Relaxed structures: amorphous SiO2/HfO2 with an oxide layer of 50% C and 50% Cs

Each slab has the added oxide between SiO2 below and HfO2 above. Learned potentials melted, quenched and relaxed it. DFT then relaxed only its middle, for up to 12 steps.

A slab (C4Cs4Hf24O106Si24), relaxed in r2SCAN:
162
Lattice="10.5 0 0 0 10.5 0 0 0 30" pbc="T T F"
O 5.563 3.87 5.004
O 8.309 4.967 5.018
O 2.836 3.386 5.238
O 0.028 6.51 5.277
O 0.514 9.245 5.393
O 0.252 3.848 5.501
O 1.137 1.319 5.696
Si 7.028 4.199 5.706
Si 9.777 5.136 5.74
O 6.629 0.207 5.898
O 9.182 0.542 5.917
O 7.637 2.713 5.914
Si 4.324 3.213 5.88
O 4.456 1.588 6.009
Si 1.472 2.885 5.974
Si 0.607 7.782 6.108
O 4.326 9.26 6.057
Si 0.201 0.11 6.229
Si 7.81 1.194 6.414
O 2.194 7.564 6.426
Si 5.103 0.162 6.45
O 6.644 5.121 7.001
Si 3.623 8.075 6.996
O 4.559 6.758 7.21
O 4.365 4.037 7.303
O 9.522 5.233 7.327
O 10.154 7.907 7.431
O 1.792 2.909 7.566
Si 5.218 5.362 7.769
O 0.399 10.289 7.85
O 7.838 1.337 8.016
O 5.194 0.178 8.058
O 3.38 8.829 8.422
O 9.481 3.026 8.726
Si 10.381 8.952 8.663
Si 9.708 4.608 8.783
Si 2.129 3.856 8.903
Si 4.7 9.598 9.155
Si 8.373 2.052 9.295
O 0.741 4.639 9.292
O 5.877 5.494 9.267
O 8.83 9.031 9.308
O 3.104 5.145 9.374
O 6.077 8.767 9.391
O 8.606 5.285 9.725
O 2.796 2.655 9.796
O 0.715 8.204 9.763
O 7.055 2.743 9.911
Si 7.496 8.69 10.187
Si 7.125 5.655 10.303
O 9.052 1.127 10.433
O 4.35 10.302 10.596
O 7.415 7.185 10.821
Si 3.145 5.703 10.991
Si 3.416 2.817 11.28
Si 1.192 8.052 11.283
Si 6.595 3.037 11.429
O 4.413 6.501 11.386
O 1.79 6.574 11.421
O 2.153 9.345 11.351
O 7.479 9.774 11.439
O 5.016 2.74 11.546
O 6.904 4.633 11.587
Si 8.343 0.62 11.793
O 2.899 4.246 11.837
Si 3.243 10.411 11.774
O 2.872 1.471 12.046
O 7.39 1.875 12.328
O 10.2 3.329 12.423
O 0.058 8.315 12.433
O 9.496 0.253 12.869
C 0.37 3.724 13.284
O 3.626 9.882 13.339
Cs 5.917 7.125 13.593
Si 10.334 9.502 13.563
O 1.432 10.125 13.727
C 2.532 9.457 14.044
O 1.034 4.096 14.171
O 6.329 4.288 14.522
O 2.622 8.571 14.859
O 9.709 9.111 14.933
Cs 4.117 2.434 15.069
O 8.438 4.59 15.261
C 7.223 4.304 15.412
Cs 8.808 1.542 15.683
Cs 0.03 6.587 15.818
O 1.3 1.299 16.131
O 6.825 3.921 16.659
C 1.713 0.678 17.091
O 2.882 0.141 17.198
O 0.947 0.536 18.218
O 5.202 8.164 18.423
O 8.531 0.154 18.542
O 4.914 2.917 18.463
O 8.745 2.927 18.489
O 1.621 3.032 18.537
O 8.663 5.405 18.533
O 8.584 8.17 18.476
O 1.584 8.459 18.532
O 5.246 0.139 18.564
Hf 6.843 4.124 18.638
O 5.046 5.394 18.556
O 1.581 5.524 18.553
Hf 3.544 9.335 18.737
Hf 10.234 9.345 18.901
Hf 3.339 4.147 18.984
Hf 10.35 4.144 18.963
Hf 6.88 9.364 18.962
Hf 1.563 1.602 20.045
Hf 5.08 1.567 19.982
Hf 8.588 1.566 20.005
Hf 8.575 6.739 20.031
Hf 5.141 6.755 20.018
Hf 1.618 6.89 20.027
O 6.828 2.65 20.105
O 3.408 7.907 20.216
O 3.225 0.144 20.288
O 10.323 7.908 20.308
O 3.31 2.687 20.404
O 10.364 2.693 20.392
O 6.863 5.393 20.436
O 6.858 7.927 20.357
O 10.375 0.133 20.468
O 6.872 0.154 20.532
O 3.337 5.423 20.534
O 10.34 5.406 20.529
O 1.586 1.3 22.153
O 5.091 1.298 22.153
O 8.589 1.302 22.154
O 5.094 6.55 22.167
O 1.595 6.551 22.167
O 8.597 6.555 22.173
O 1.59 4.024 22.358
O 5.093 4.023 22.355
O 8.592 4.027 22.361
O 1.595 9.271 22.35
O 5.093 9.269 22.351
O 8.594 9.273 22.359
Hf 3.342 5.139 22.647
Hf 3.344 10.387 22.633
Hf 6.842 10.386 22.637
Hf 10.345 10.389 22.635
Hf 6.842 5.141 22.652
Hf 10.343 5.141 22.654
Hf 1.589 2.549 23.741
Hf 5.091 2.549 23.74
Hf 8.59 2.549 23.743
Hf 1.596 7.804 23.748
Hf 5.093 7.802 23.749
Hf 8.596 7.806 23.755
O 3.341 1.256 24.105
O 6.839 1.254 24.11
O 10.338 1.254 24.11
O 3.346 6.507 24.122
O 6.844 6.507 24.127
O 10.351 6.508 24.13
O 3.34 3.696 24.171
O 6.839 3.696 24.174
O 10.34 3.695 24.176
O 3.344 8.952 24.169
O 6.842 8.95 24.171
O 10.348 8.952 24.169

A slab (C4Cs4Hf24O106Si24), relaxed in r2SCAN:
162
Lattice="10.5 0 0 0 10.5 0 0 0 30" pbc="T T F"
O 8.124 0.929 5.021
O 9.106 3.44 5.222
O 7.974 6.078 5.165
O 7.489 8.835 5.238
O 5.513 0.102 5.334
O 0.269 1.223 5.293
Si 9.298 1.867 5.659
Si 7.098 10.354 5.683
O 2.879 0.58 5.833
O 4.642 2.486 5.926
Si 8.251 4.642 5.944
Si 7.268 7.373 5.918
O 5.643 7.14 5.958
O 6.774 4.021 6.143
O 1.047 9.253 6.098
Si 1.318 0.357 6.213
Si 4.408 0.924 6.218
O 4.247 4.987 6.18
O 2.831 7.26 6.277
Si 5.257 3.793 6.612
Si 4.265 6.544 6.6
Si 1.547 7.996 7.004
O 7.22 0.104 7.295
O 9.171 1.807 7.279
O 9.016 5.047 7.333
O 0.276 7.023 7.287
O 8.074 7.434 7.352
O 4.71 0.629 7.808
O 1.049 0.831 7.75
Si 9.333 6.546 7.907
O 5.75 8.758 8.111
O 5.366 3.629 8.225
O 4.401 6.579 8.222
Si 6.03 10.327 8.348
Si 10.263 1.562 8.432
O 2.059 8.61 8.411
O 2.837 3.448 8.785
O 0.141 3.059 8.907
Si 5.134 7.687 9.133
Si 4.324 3.564 9.478
O 9.382 6.633 9.514
O 9.735 0.64 9.646
Si 1.487 3.537 9.658
O 6.423 0.07 9.879
Si 2.544 8.804 9.93
O 6.305 7.066 10.008
O 1.283 5.074 10.063
O 4.121 8.523 10.07
O 4.558 2.196 10.334
O 2.205 10.309 10.377
O 4.419 4.77 10.539
O 1.831 7.654 10.773
O 1.626 2.501 10.895
O 9.717 8.799 10.996
Si 9.452 7.2 11.058
Si 9.653 10.411 11.122
Si 1.563 6.143 11.263
Si 1.846 0.981 11.445
Si 6.666 10.36 11.497
Si 6.525 7.23 11.623
O 8.213 0.326 11.726
O 8.082 6.812 11.807
O 0.063 6.341 11.899
O 6.371 8.83 11.939
O 0.37 0.547 12.003
Si 4.504 1.971 11.959
Si 4.302 5.019 12.246
O 2.717 5.55 12.177
O 5.755 0.968 12.26
O 5.634 6.056 12.257
O 3.141 1.181 12.401
O 4.62 3.426 12.643
Cs 8.271 3.566 12.573
O 4.232 7.683 13.848
O 2.14 9.392 13.836
O 4.256 5.402 14.091
C 4.684 6.688 14.386
O 8.021 9.825 14.526
C 1.768 10.31 14.455
O 8.3 7.588 14.622
C 8.781 8.788 14.635
O 10.031 9.038 14.847
O 1.425 0.807 14.962
Cs 5.324 0.087 15.198
O 6.572 3.582 15.252
Cs 0.948 6.169 15.275
O 5.628 6.603 15.256
O 9.039 1.961 15.696
O 3.836 2.695 15.893
Hf 4.83 4.438 16.036
Hf 9.186 0.091 16.395
Hf 8.115 3.569 16.391
O 8.689 5.459 16.581
Hf 7.264 7.081 16.592
O 8.495 8.723 17.023
O 3.487 5.328 17.115
O 3.102 10.26 17.061
Hf 2.725 1.776 17.292
O 1.118 3.272 17.28
O 0.33 0.171 17.407
O 5.93 8.554 17.45
O 6.184 5.381 17.459
O 7.782 0.492 17.953
O 7.678 3.25 18.279
O 4.562 1.101 18.364
O 4.256 3.211 18.549
Hf 4.106 9.314 18.627
O 7.821 7.068 18.703
Cs 0.569 7.215 18.89
O 3.698 7.415 18.856
Hf 7.485 9.036 18.86
C 4.919 2.182 18.959
Hf 4.037 5.485 19.079
O 1.92 1.828 19.211
Hf 0.716 3.491 19.16
Hf 7.577 5.181 19.19
Hf 0.644 0.265 19.388
O 9.812 1.954 19.528
Hf 7.884 1.648 19.564
O 2.309 9.665 19.741
O 5.85 2.182 19.805
O 9.469 4.606 19.75
O 2.275 4.683 19.753
O 5.828 9.623 19.807
O 9.27 9.781 19.802
O 5.811 4.874 19.928
O 0.612 0.626 21.47
O 4.112 0.633 21.467
O 7.612 0.633 21.469
O 0.616 5.876 21.474
O 4.112 5.884 21.472
O 7.611 5.886 21.474
O 0.614 3.35 21.665
O 4.113 3.358 21.668
O 7.616 3.359 21.662
O 0.612 8.6 21.655
O 4.113 8.607 21.669
O 7.612 8.607 21.667
Hf 2.361 9.72 21.948
Hf 9.363 9.722 21.95
Hf 2.362 4.471 21.957
Hf 5.864 4.476 21.953
Hf 9.366 4.474 21.956
Hf 5.862 9.724 21.954
Hf 0.612 1.882 23.055
Hf 4.111 1.885 23.053
Hf 7.613 1.889 23.051
Hf 0.613 7.137 23.053
Hf 4.112 7.135 23.058
Hf 7.612 7.139 23.058
O 2.361 0.59 23.421
O 5.859 0.595 23.424
O 9.361 0.592 23.422
O 2.365 5.843 23.428
O 5.861 5.845 23.426
O 9.363 5.845 23.427
O 2.36 3.032 23.485
O 5.865 3.036 23.477
O 9.363 3.035 23.482
O 2.357 8.285 23.48
O 5.863 8.287 23.486
O 9.366 8.287 23.478

A slab (C4Cs4Hf24O106Si24), relaxed in r2SCAN:
162
Lattice="10.5 0 0 0 10.5 0 0 0 31" pbc="T T F"
O 0.847 8.879 5.432
O 0.932 1.259 5.648
O 0.265 6.257 5.759
O 2.784 7.264 5.774
Si 1.23 7.497 6.202
Si 0.783 10.255 6.283
O 1.045 3.868 6.353
O 8.918 4.305 6.421
O 5.348 8.243 6.384
O 4.71 5.647 6.512
Si 4.135 7.156 6.631
Si 10.377 4.962 6.666
Si 1.398 2.364 6.777
O 9.794 10.191 6.879
O 8.168 1.87 7.003
O 2.973 2.084 7.078
O 4.761 0.127 7.168
O 6.418 3.913 7.199
O 2.071 10.156 7.301
Si 7.937 3.423 7.376
O 7.31 9.97 7.384
Si 5.804 9.42 7.452
Si 8.584 0.428 7.626
Si 3.33 0.616 7.708
Si 5.347 4.935 7.828
O 1.03 7.616 7.832
O 0.608 2.029 8.158
O 10.328 5.417 8.228
O 3.703 7.353 8.19
O 4.253 4.157 8.737
O 5.888 6.121 8.85
O 8.192 3.64 8.949
Si 0.256 6.779 8.997
O 5.713 8.797 8.956
O 9.165 0.664 9.148
Si 4.938 7.411 9.246
O 3.46 0.611 9.315
O 9.544 7.767 9.5
Si 10.494 1.52 9.555
O 2.544 2.855 10.288
Si 3.93 3.708 10.261
O 1.058 6.326 10.327
O 1.083 0.679 10.432
Si 2.6 1.244 10.52
O 10.103 2.783 10.479
Si 8.543 3.231 10.471
O 4.38 7.395 10.765
O 5.066 2.708 10.85
O 7.761 1.922 10.978
Si 9.165 8.283 11.01
O 8.438 9.703 11.105
O 3.766 4.936 11.276
O 5.965 0.218 11.379
O 8.308 4.496 11.415
O 8.185 7.153 11.643
Si 7.56 0.45 11.651
O 0.095 8.237 11.834
O 3.437 0.942 11.884
Si 5.02 1.442 11.887
Si 3.862 6.395 11.94
Si 0.832 6.776 11.887
Si 8.554 5.756 12.382
O 2.346 6.78 12.498
O 10.208 5.824 12.662
O 7.858 0.629 13.214
O 4.919 6.409 13.156
O 5.494 1.847 13.365
O 7.51 5.612 13.61
Si 6.134 6.255 14.24
Si 6.898 1.526 14.273
O 2.067 4.334 14.425
O 7.636 2.775 14.816
Cs 10.28 2.01 14.863
C 1.685 5.307 14.939
O 6.563 7.617 14.921
Cs 3.378 0.539 15.114
O 5.547 5.092 15.336
O 6.448 0.425 15.364
O 1.296 6.269 15.454
O 9.078 8.969 15.657
C 4.561 5.233 16.227
Hf 6.842 9.144 16.223
O 4.149 6.398 16.481
O 4.86 9.215 16.537
C 9.44 9.74 16.632
Cs 8.887 6.173 16.711
O 4.068 4.195 16.753
O 0.178 10.044 16.831
O 9.412 3.477 17.198
O 8.479 10.2 17.355
O 2.454 1.675 17.689
Hf 4.398 7.954 17.927
O 6.736 7.97 17.889
Cs 6.956 2.2 17.978
C 10.072 3.635 18.236
O 0.838 3.91 18.171
O 2.448 8.388 18.199
Hf 2.832 3.471 18.481
Hf 1.474 0.097 18.558
O 0.121 1.3 19.174
O 4.505 2.863 19.303
O 5.077 6.502 19.323
O 9.509 3.593 19.428
O 10.334 6.279 19.363
O 4.975 9.154 19.482
O 2.66 5.53 19.621
Hf 1.451 7.346 19.648
O 0.371 9.118 19.604
Hf 6.652 7.827 19.951
O 2.663 0.158 20.245
O 2.19 2.873 20.492
O 7.644 6.213 20.503
O 7.893 9.293 20.466
Hf 0.262 2.463 20.768
Hf 4.087 6.033 21.002
Hf 4.051 2.399 21.148
Hf 9.444 5.838 21.06
O 2.765 7.718 21.128
Hf 9.656 9.453 21.15
Hf 3.949 9.484 21.152
O 4.836 4.21 21.631
O 10.374 7.591 21.647
O 5.32 7.708 21.638
O 5.014 0.698 21.652
O 10.418 0.722 21.713
O 10.45 4.233 21.713
O 9.177 2.45 23.309
O 3.93 2.452 23.313
O 3.925 5.943 23.315
O 9.174 5.943 23.317
O 3.928 9.442 23.316
O 9.176 9.44 23.315
O 1.202 2.446 23.51
O 6.454 2.445 23.505
O 1.2 5.945 23.518
O 6.451 5.944 23.512
O 1.202 9.443 23.513
O 6.452 9.444 23.51
Hf 0.09 0.695 23.797
Hf 5.34 0.695 23.799
Hf 0.087 4.194 23.802
Hf 5.337 4.194 23.798
Hf 0.087 7.694 23.805
Hf 5.337 7.692 23.799
Hf 2.675 2.445 24.897
Hf 7.924 2.445 24.894
Hf 2.673 5.943 24.902
Hf 7.922 5.943 24.9
Hf 2.673 9.443 24.9
Hf 7.922 9.443 24.898
O 1.527 0.695 25.323
O 3.968 0.696 25.269
O 6.777 0.696 25.323
O 9.216 0.697 25.264
O 1.525 4.193 25.329
O 3.965 4.194 25.271
O 6.775 4.193 25.323
O 9.216 4.193 25.274
O 1.524 7.696 25.333
O 3.965 7.693 25.27
O 6.774 7.695 25.326
O 9.214 7.694 25.275
